Computed properties of Sr2YAgF8 (I4/mmm)

This crystal was modelled from Ca2LaAgF8 (I4/mmm; itself a constructed crystal) by replacing Ca by Sr, then replacing La by Y.

Method
The geometry is from r2SCAN (our DFT code, 500 eV cutoff) under symmetry constraints. Values from the hybrid HSE06 (VASP) and PBEsol (our DFT code) follow a separate relaxation.

Computing times, on virtual CPUs of a shared AMD EPYC server
Method | k-points | One run
r2SCAN (our DFT code) | 6×6×6 | 58 s on 1 CPU
PBEsol (our DFT code) | 6×6×6 | 35 s on 1 CPU
MS0 (VASP) | 6×6×6 | not given
r2SCAN+D3(BJ)-ATM (our DFT code) | 6×6×6 | 94 s on 1 CPU
DD-RSH-CAM (VASP) | 3×3×3 | not given
HSE06 (VASP) | 3×3×3 | not given
One run is the wall time to compute the 12-atom cell from scratch, at fixed geometry with those k-points, plus any analysis of its bands, orbitals and charges, which differs between methods. One run of DD-RSH-CAM (VASP) leaves out the run for its permittivity. Semilocal runs correct the energies, forces and stresses of HSE06 (VASP) for a coarse k-mesh, and a single run's time leaves them out.

The HSE06 k-mesh is coarse, which can put its gap about 0.05 eV off.

Structure
The crystal is tetragonal (I4/mmm). Its primitive cell in fractional coordinates:
a, b, c = 6.878, 6.878, 6.878 Å; α, β, γ = 130.77°, 130.77°, 72.18°
F 0.6095 0.6095 0.4603
F 0.3905 0.3905 0.5397
F 0.6095 0.1492 0
F 0.3905 0.8508 0
F 0.1492 0.1492 0.5397
F 0.8508 0.8508 0.4603
F 0.1492 0.6095 0
F 0.8508 0.3905 0
Sr 0.75 0.25 0.5
Sr 0.25 0.75 0.5
Ag 0 0 0
Y 0.5 0.5 0

Sr has 8 F at 2.49 Å; Y has 8 F at 2.30 Å; Ag has 8 F at 2.57 Å.

Properties
Property | r2SCAN | HSE06 | PBEsol
Band gap (eV) | 3.84 | 5.40 | 3.23
Formation energy (eV/atom) | −3.798 | −3.684 | −3.493
Volume per atom (Å³) | 15.20 | 15.46 | 14.99
Mean static permittivity | 7.6 | n/a | 8.6
Bulk modulus (GPa) | n/a | n/a | 78
Harmonic-mean electron mass (m_e) | 0.606 | n/a | 0.595

In r2SCAN the gap is nearly direct; the valence edge is mainly Ag d. The hybrid DD-RSH-CAM in the program VASP disagrees on the band gap, giving 9.13 eV.

Stability
At 0 K, r2SCAN finds no imaginary vibration at the zone centre.